Relaxed surfaces of ScZrRu4Al4 (Cmmm)

Miller indices refer to the conventional cell with roughly a = 4.5 Å, b = 14.8 Å, c = 4.5 Å. A slab's termination, or an adsorbate's site, needn't be the most stable one. Unless it was free, the lattice is the bulk crystal's, which may come from another functional.

A (010) slab (4 Al, 4 Ru, 1 Sc and 1 Zr atoms), relaxed in RPBE:
10
Lattice="4.557 0 0 0 4.5578 0 0 0 20.959" pbc="T T F"
Al 2.279 0 7.545
Al 0 2.279 7.57
Ru 0 0 8.737
Ru 2.279 2.279 8.738
Zr 2.279 0 10.479
Sc 0 2.279 10.479
Ru 0 0 12.222
Ru 2.279 2.279 12.221
Al 2.279 0 13.414
Al 0 2.279 13.389

A (010) slab with CO added as an adsorbate (8 Al, 1 C, 1 O, 8 Ru, 2 Sc and 2 Zr atoms), relaxed in RPBE with the first 12 atoms held:
22
Lattice="4.557 4.5578 0 -4.557 4.5578 0 0 0 20.959" pbc="T T F"
Al 0 2.279 6.32
Al -2.279 4.558 6.295
Al 2.279 4.558 6.295
Al 0 6.837 6.32
Ru 0 0 7.487
Ru -2.279 2.279 7.488
Ru 2.279 2.279 7.488
Ru 0 4.558 7.487
Sc 0 2.279 9.229
Zr -2.279 4.558 9.229
Zr 2.279 4.558 9.229
Sc 0 6.837 9.229
Ru -2.279 2.288 10.959
Ru -4.548 4.558 10.959
Ru -0.01 4.558 10.959
Ru -2.279 6.827 10.958
Al 0 2.279 12.132
Al 2.278 4.558 12.139
Al 0 6.837 12.132
Al -2.279 4.558 12.253
C -2.279 4.558 14.283
O -2.28 4.558 15.44

A (010) slab with CO added as an adsorbate (8 Al, 1 C, 1 O, 8 Ru, 2 Sc and 2 Zr atoms), relaxed in RPBE with the first 12 atoms held:
22
Lattice="4.557 4.5578 0 -4.557 4.5578 0 0 0 20.959" pbc="T T F"
Al 0 2.279 6.32
Al -2.279 4.558 6.295
Al 2.279 4.558 6.295
Al 0 6.837 6.32
Ru 0 0 7.487
Ru -2.279 2.279 7.488
Ru 2.279 2.279 7.488
Ru 0 4.558 7.487
Sc 0 2.279 9.229
Zr -2.279 4.558 9.229
Zr 2.279 4.558 9.229
Sc 0 6.837 9.229
Ru -2.279 2.279 10.855
Ru -0.001 0 10.971
Ru 0 4.558 10.97
Ru -2.278 6.836 11.753
Al -0.171 2.279 12.176
Al -2.279 4.384 12.203
Al 2.278 4.731 12.203
Al 0.171 6.837 12.176
C -2.277 6.834 13.617
O -2.275 6.834 14.796
